Relaxed surfaces of Pa2U2Hf5P10 (P-1)

Miller indices refer to the conventional cell with roughly a = 6.5 Å, b = 7.8 Å, c = 8.6 Å, alpha = 74.6°, beta = 82.6°, gamma = 106.2°. A slab's termination, or an adsorbate's site, needn't be the most stable one. Unless it was free, the lattice is the bulk crystal's, which may come from another functional.

A (010) slab (20 Hf, 40 P, 8 Pa and 8 U atoms), relaxed in r2SCAN:
76
Lattice="6.5293 0 0 -2.2012 17.0482 0 0 0 29.0955" pbc="T T F"
P 5.213 2.722 7.725
P 4.113 11.247 7.725
Hf 4.212 4.873 8.518
P 3.221 7.221 8.528
Hf 3.112 13.397 8.518
P 2.121 15.745 8.528
Pa 3.334 1.225 8.882
Pa 2.233 9.749 8.882
P 2.126 3.784 9.147
P 1.026 12.308 9.147
Hf 1.21 6.171 9.845
Hf 0.11 14.695 9.845
P 0.024 8.47 9.911
P -1.076 16.994 9.911
U -0.016 2.477 10.217
U -1.117 11.002 10.217
P 5.5 5.064 10.645
P 4.399 13.588 10.645
Hf 4.386 7.402 10.993
Hf 3.286 15.927 10.993
P 4.344 1.214 11.408
P 3.243 9.738 11.408
U 3.295 3.758 11.807
U 2.194 12.283 11.807
P 2.238 6.306 12.139
P 1.137 14.83 12.139
Hf 2.201 0.13 12.42
Hf 1.1 8.654 12.42
P 1.07 2.48 12.85
P -0.03 11.004 12.85
Pa 0.004 5.021 13.192
Pa -1.097 13.545 13.192
P 5.405 7.531 13.394
P 4.304 16.055 13.394
Hf 5.438 1.339 13.791
Hf 4.338 9.863 13.791
P 4.357 3.762 14.324
P 3.256 12.286 14.324
P 3.255 0.242 14.771
P 2.154 8.766 14.771
Hf 2.174 2.665 15.304
Hf 1.073 11.189 15.304
P 1.106 4.997 15.702
P 0.006 13.521 15.702
Pa -0.022 7.507 15.903
Pa -1.123 16.031 15.903
P 0.012 1.524 16.246
P -1.088 10.048 16.246
Hf 5.411 3.874 16.676
Hf 4.31 12.398 16.676
P 4.274 6.222 16.956
P 3.173 14.746 16.956
U 4.317 0.245 17.288
U 3.216 8.77 17.288
P 3.268 2.79 17.687
P 2.167 11.314 17.687
Hf 2.125 5.125 18.103
Hf 1.024 13.65 18.103
P 1.012 7.464 18.45
P -0.089 15.988 18.45
U 1.099 1.526 18.878
U -0.002 10.051 18.878
P -0.042 4.058 19.184
P -1.143 12.582 19.184
Hf 5.301 6.357 19.251
Hf 4.201 14.881 19.251
P 5.485 0.22 19.949
P 4.385 8.744 19.949
Pa 4.278 2.779 20.213
Pa 3.178 11.303 20.213
P 3.29 5.307 20.568
Hf 2.299 7.655 20.578
P 2.189 13.831 20.568
Hf 1.198 16.179 20.578
P 2.399 1.281 21.37
P 1.298 9.806 21.37

A (1-10) slab (20 Hf, 40 P, 8 Pa and 8 U atoms), relaxed in r2SCAN:
76
Lattice="9.9862 0 0 0.0102 13.9987 0 0 0 26.1143" pbc="T T F"
P 2.656 5.127 7.71
P 7.654 12.127 7.71
P 8.652 2.333 8.212
P 3.664 9.332 8.212
Hf 0.586 3.969 8.406
Hf 5.584 10.969 8.406
U 6.543 0.513 8.493
U 1.555 7.512 8.493
P 9.18 5.925 8.852
P 4.192 12.924 8.852
P 5.049 2.767 9.192
P 0.061 9.766 9.192
Hf 7.204 4.276 9.349
Hf 2.216 11.276 9.349
Pa 2.911 1.093 9.829
Pa 7.909 8.093 9.829
P 5.753 6.334 9.948
P 0.765 13.334 9.948
Hf 3.611 4.8 10.153
Hf 8.609 11.799 10.153
P 1.471 3.281 10.668
P 6.469 10.28 10.668
Pa 9.315 1.52 10.839
Pa 4.327 8.52 10.839
P 2.159 6.812 11.091
P 7.157 13.812 11.091
Hf 9.983 5.335 11.435
Hf 4.995 12.335 11.435
P 7.871 3.771 11.678
P 2.883 10.77 11.678
U 5.674 2.039 11.904
U 0.686 9.039 11.904
P 3.493 0.381 12.306
P 8.491 7.38 12.306
Hf 6.418 5.81 12.544
Hf 1.43 12.809 12.544
P 4.243 4.268 12.684
P 9.241 11.267 12.684
P 0.014 0.82 13.431
P 5.012 7.819 13.431
Hf 2.837 6.277 13.57
Hf 7.835 13.276 13.57
P 0.764 4.706 13.808
P 5.762 11.706 13.808
U 8.57 3.048 14.21
U 3.582 10.047 14.21
P 6.373 1.317 14.436
P 1.385 8.316 14.436
Hf 9.258 6.751 14.679
Hf 4.27 13.751 14.679
P 7.097 5.274 15.024
P 2.109 12.274 15.024
Pa 4.929 3.567 15.275
Pa 9.927 10.566 15.275
P 2.787 1.807 15.446
P 7.785 8.806 15.446
Hf 0.646 0.287 15.961
Hf 5.645 7.287 15.961
P 3.502 5.752 16.166
P 8.5 12.752 16.166
Pa 1.346 3.994 16.285
Pa 6.344 10.993 16.285
Hf 7.039 0.811 16.766
Hf 2.051 7.81 16.766
P 9.194 2.32 16.922
P 4.206 9.32 16.922
P 0.076 6.162 17.262
P 5.074 13.161 17.262
U 7.7 4.574 17.621
U 2.712 11.574 17.621
Hf 3.671 1.118 17.708
Hf 8.669 8.117 17.708
P 5.591 2.754 17.902
P 0.603 9.754 17.902
P 6.6 6.959 18.404
P 1.612 13.959 18.404

A (001) slab (20 Hf, 40 P, 8 Pa and 8 U atoms, net moment 1.6 μB), relaxed in r2SCAN:
76
Lattice="6.5293 0 0 -2.1832 14.8319 0 0 0 31.7372" pbc="T T F"
Hf 3.499 11.06 8.121
P -0.996 12.326 8.388
P 3.395 4.966 8.539
P 2.273 1.429 8.635
P 4.404 8.851 8.572
Pa 1.067 13.909 9.332
Pa 5.412 6.426 9.357
Hf 4.228 2.766 9.559
Hf -0.08 10.157 9.607
P -0.045 4.005 10.044
P 5.434 0.526 10.139
P 1.076 7.927 10.124
P 2.127 11.437 10.155
Hf 1.068 1.775 10.891
U 2.143 5.509 10.92
Hf 3.235 9.192 10.968
U 4.33 12.93 10.977
P 3.206 3.041 11.815
P 4.353 6.958 11.821
P -1.126 10.456 11.841
P 0.008 14.388 11.816
Hf 4.37 0.813 12.64
Hf -0.007 8.227 12.631
U 5.424 4.514 12.669
U 1.081 11.924 12.666
P 0.007 2.085 13.373
P 2.156 9.498 13.416
P 1.089 5.995 13.475
P 3.254 13.418 13.507
Hf 3.221 7.284 14.204
Hf -1.126 14.694 14.231
Pa 2.146 3.558 14.285
Pa 4.327 10.98 14.29
P 3.287 1.138 14.99
P -1.074 8.547 14.987
P 4.334 5 15.149
P -0.019 12.426 15.151
Hf -0.011 6.3 15.864
Hf 2.156 13.728 15.873
P -0.006 0.196 16.588
P 2.164 7.602 16.587
P 1.041 4.057 16.747
P 3.219 11.481 16.751
Pa 4.348 9.048 17.448
Pa 2.182 1.638 17.452
Hf 3.271 5.334 17.506
Hf -1.076 12.743 17.533
P 5.42 6.609 18.231
P -0.011 10.53 18.321
P 1.056 14.033 18.262
P 4.321 3.111 18.364
U 5.433 0.682 19.068
Hf -0.042 4.383 19.097
U 1.064 8.103 19.072
Hf 2.152 11.801 19.106
P 1.122 2.155 19.922
P 2.137 5.639 19.921
P 3.271 9.571 19.896
P 4.321 13.069 19.917
Hf 3.26 3.421 20.846
U 4.344 7.098 20.76
Hf -1.09 10.835 20.77
U 0.002 14.519 20.817
P 5.424 4.67 21.598
P 0.018 8.591 21.582
P 1.069 12.1 21.613
P 4.374 1.19 21.693
Hf 2.225 9.871 22.131
Hf 0.1 2.429 22.178
Pa 1.078 6.119 22.406
Pa 3.262 13.602 22.381
P 2.055 3.766 23.102
P 0.933 0.23 23.198
P 4.27 11.176 23.165
P 3.141 7.702 23.349
Hf 5.175 8.968 23.616
